Relaxed point defects in Ti2BN (Cmcm)

Each is one defect in a periodic cell, named by the atoms that it adds and removes. Nearby atoms may have rearranged, and its site needn't be the most stable one. Unless it was free, the lattice is the bulk crystal's, which may come from another functional.

One N vacancy (B18N17Ti36), relaxed in r2SCAN:
71
Lattice="9.4105 0 0 -3.1368 0 9.0285 -4.7052 -8.5503 0" pbc="T T T"
Ti 1.606 -3.286 0.747
Ti -1.574 -7.309 0.754
Ti 1.574 -7.309 0.751
Ti 4.705 -7.259 0.752
N -1.55 -5.303 0.752
N 1.55 -5.303 0.753
Ti -1.606 -3.286 0.758
Ti 4.705 -3.174 0.752
B 4.705 -0.512 0.752
B 1.558 -0.443 0.752
B 7.852 -0.443 0.753
Ti 0 -5.25 2.243
B -3.134 -8.05 2.261
B 0 -8.079 2.256
B 3.135 -8.05 2.262
Ti -3.093 -5.291 2.285
Ti 3.101 -5.289 2.287
N 3.129 -3.251 2.265
N 6.28 -3.252 2.26
N 0.002 -3.221 2.253
Ti 0.001 -1.22 2.251
Ti 3.129 -1.228 2.256
Ti 6.281 -1.226 2.255
Ti -4.704 -7.304 3.749
Ti 4.714 -3.296 3.722
Ti -1.563 -7.313 3.766
Ti 1.563 -7.313 3.765
N -1.555 -5.301 3.768
N 1.558 -5.3 3.761
N 4.704 -5.301 3.767
Ti -1.58 -3.274 3.76
Ti 1.573 -3.273 3.764
B 1.568 -0.469 3.762
B 4.706 -0.471 3.761
B 7.843 -0.466 3.762
Ti -3.148 -5.256 5.25
B -3.137 -8.071 5.267
B 0 -8.071 5.266
B 3.137 -8.064 5.267
Ti 0.011 -5.256 5.284
Ti 3.137 -5.262 5.267
N -3.142 -3.228 5.267
N 0.005 -3.228 5.267
N 3.137 -3.234 5.267
Ti 0.001 -1.226 5.267
Ti 3.137 -1.233 5.267
Ti 6.273 -1.226 5.267
Ti -4.7 -7.313 6.768
Ti -1.574 -7.313 6.767
Ti 1.567 -7.304 6.784
N -4.695 -5.3 6.772
N -1.581 -5.301 6.765
N 1.57 -5.301 6.766
Ti -1.557 -3.274 6.773
Ti 1.56 -3.296 6.812
Ti 4.7 -3.273 6.769
B -1.569 -0.466 6.771
B 1.568 -0.471 6.772
B 4.706 -0.469 6.771
Ti -0.043 -5.291 8.248
Ti 3.172 -5.289 8.246
B -3.137 -8.079 8.277
B -0.003 -8.05 8.272
B -6.272 -8.05 8.272
Ti -3.137 -5.25 8.29
N -0.007 -3.252 8.273
N 3.145 -3.251 8.268
N -3.139 -3.221 8.28
Ti -3.138 -1.22 8.283
Ti -0.007 -1.226 8.278
Ti 3.144 -1.228 8.277
